Relaxed surfaces of Zr3YN5 (Cm)

Miller indices refer to the conventional cell with roughly a = 11.0 Å, b = 3.3 Å, c = 8.3 Å, beta = 123.0°. A slab's termination, or an adsorbate's site, needn't be the most stable one. Unless it was free, the lattice is the bulk crystal's, which may come from another functional.

A (201) slab (20 N, 4 Y and 12 Zr atoms), relaxed in r2SCAN with the first 16 atoms held:
36
Lattice="3.2774 0 0 1.6387 12.1229 0 0 0 27.0194" pbc="T T F"
Zr 1.639 7.11 11.229
N 3.277 5.429 11.403
Zr 1.639 3.914 11.81
N 3.277 2.305 11.971
Y 1.639 0.469 12.145
Zr 3.277 9.423 12.716
N 1.639 11.014 12.727
N 1.639 8.096 13.063
N 1.639 3.83 13.956
Zr 3.277 2.505 14.382
N 1.639 0.824 14.556
Zr 1.639 11.431 14.963
N 3.277 9.823 15.124
Y 1.639 7.987 15.298
Zr 1.639 4.818 15.869
N 3.277 6.409 15.88
N 3.277 0.734 7.715
Zr 3.277 11.664 8.145
N 1.639 9.872 8.313
Zr 3.277 8.529 8.767
N 1.639 6.867 8.923
Y 3.277 5.146 9.052
Zr 3.277 1.865 9.456
N 1.639 3.536 9.479
N 1.639 0.557 9.917
N 3.277 8.457 10.808
N 3.277 3.511 16.226
N 1.639 11.365 17.089
Zr 3.277 10.042 17.628
N 1.639 8.315 17.721
Zr 3.277 6.758 17.934
N 1.639 5.317 18.178
Y 3.277 3.383 18.494
Zr 3.277 0.234 18.947
N 1.639 1.885 18.898
N 3.277 11.101 19.335

A (010) slab (35 N, 7 Y and 21 Zr atoms), relaxed in r2SCAN:
63
Lattice="8.1521 0 0 2.0974 9.3775 0 0 0 25.1323" pbc="T T F"
N 6.811 3.73 7.547
Y 2.569 4.137 7.629
N 3.478 6.258 7.585
N 8.692 7.35 7.746
N 3.989 0.333 7.782
Zr 5.307 2.285 7.819
Zr 4.95 7.681 7.812
Zr 7.543 5.703 7.946
N 1.448 2.297 7.964
Zr 2.183 6.992 9.041
Zr 2.596 1.148 9.193
N 6.393 1.517 9.239
Zr 8.055 2.881 9.16
N 3.941 3.086 9.195
N 9.086 4.965 9.19
N 3.824 8.496 9.205
Y 7.685 8.767 9.207
N 6.271 6.759 9.305
N 6.924 3.791 10.917
Y 2.609 4.163 10.917
N 3.242 6.294 10.894
Zr 4.831 7.597 10.948
N 8.809 7.629 10.946
N 3.965 0.338 10.965
N 1.348 2.152 10.995
Zr 5.337 2.41 10.967
Zr 7.599 5.806 11.034
Zr 2.563 1.133 12.566
N 6.397 1.559 12.566
Zr 8.056 2.886 12.566
N 3.881 3.078 12.566
N 9.044 5.045 12.566
N 6.336 6.714 12.566
Zr 2.134 7.105 12.566
N 3.812 8.499 12.566
Y 7.622 8.861 12.566
N 1.348 2.152 14.138
Zr 7.599 5.806 14.099
N 3.965 0.338 14.168
Zr 5.337 2.41 14.165
N 6.924 3.791 14.216
Y 2.609 4.163 14.216
N 3.242 6.294 14.238
Zr 4.831 7.597 14.185
N 8.809 7.629 14.186
N 6.271 6.759 15.827
Zr 2.596 1.148 15.939
N 6.393 1.517 15.893
N 3.941 3.086 15.938
N 9.086 4.965 15.943
N 3.824 8.496 15.928
Y 7.685 8.767 15.926
Zr 8.055 2.881 15.972
Zr 2.183 6.992 16.091
N 1.448 2.297 17.168
Zr 7.543 5.703 17.187
Zr 5.307 2.285 17.313
Zr 4.95 7.681 17.32
N 3.989 0.333 17.35
N 8.692 7.35 17.387
Y 2.569 4.137 17.503
N 3.478 6.258 17.547
N 6.811 3.73 17.586

A (31-2) slab (25 N, 5 Y and 15 Zr atoms), relaxed in r2SCAN with the first 9 atoms held:
45
Lattice="7.1367 0 0 -0.2223 7.4343 0 0 0 25.4054" pbc="T T F"
N 4.452 1.785 12.372
N 1.551 2.978 12.639
Zr 3.841 3.82 12.604
Y 2.522 0.712 12.732
Zr 0.66 5.099 12.702
N 2.806 5.853 12.702
Zr 6.476 2.013 12.81
N 0.025 7.276 12.798
N 5.935 4.082 13.033
N 5.733 5.033 7.554
Y 3.81 3.849 7.91
Zr 5.102 6.995 7.947
N 4.228 1.552 8.036
N 2.763 6.148 8.027
Zr 2.229 0.748 8.167
Zr 0.568 5.115 8.179
N 1.525 3.135 8.251
N 0.054 7.291 8.299
N 4.995 7.056 9.988
Zr 4.612 1.738 10.224
N 2.309 0.811 10.269
Zr 1.404 2.975 10.313
N 3.627 3.716 10.308
N 0.724 5.147 10.404
Y 3.081 5.967 10.37
Zr -0.145 7.306 10.442
N 6.689 1.933 10.678
N 3.68 3.945 14.727
N 0.797 5.123 15.028
Zr 3.041 5.937 15.01
N 2.31 0.571 15.127
N 6.582 1.979 15.139
Y 1.757 2.871 15.093
Zr -0.102 7.228 15.083
Zr 5.713 4.186 15.171
N 5.132 6.292 15.383
N 2.912 6.031 17.158
Zr 2.521 0.704 17.258
Zr 6.431 1.999 17.268
N 1.411 2.577 17.346
N 5.949 4.121 17.304
N 0.029 7.208 17.275
Zr 5.001 6.388 17.439
Y 0.958 4.941 17.475
N 4.605 0.916 17.758

A (001) slab (10 N, 2 Y and 6 Zr atoms), relaxed in r2SCAN with the first 8 atoms held:
18
Lattice="3.2774 0 0 -1.6387 5.5811 0 0 0 27.3237" pbc="T T F"
Y 0 4.641 11.043
N 0 0.692 11.454
Zr 1.639 1.998 12.362
N 0 3.289 12.825
N 1.639 1.732 14.499
Zr 0 3.066 14.896
N 1.639 4.551 15.702
Zr 1.639 0.451 16.222
N 0 2.895 7.704
Zr 1.639 4.019 8.199
N 1.639 0.097 8.837
Zr 0 1.518 9.301
N 1.639 3.064 10.094
N 0 1.883 16.992
Y 1.639 3.575 17.935
N 0 5.153 18.244
Zr 0 1.036 19.052
N 1.639 2.111 19.585
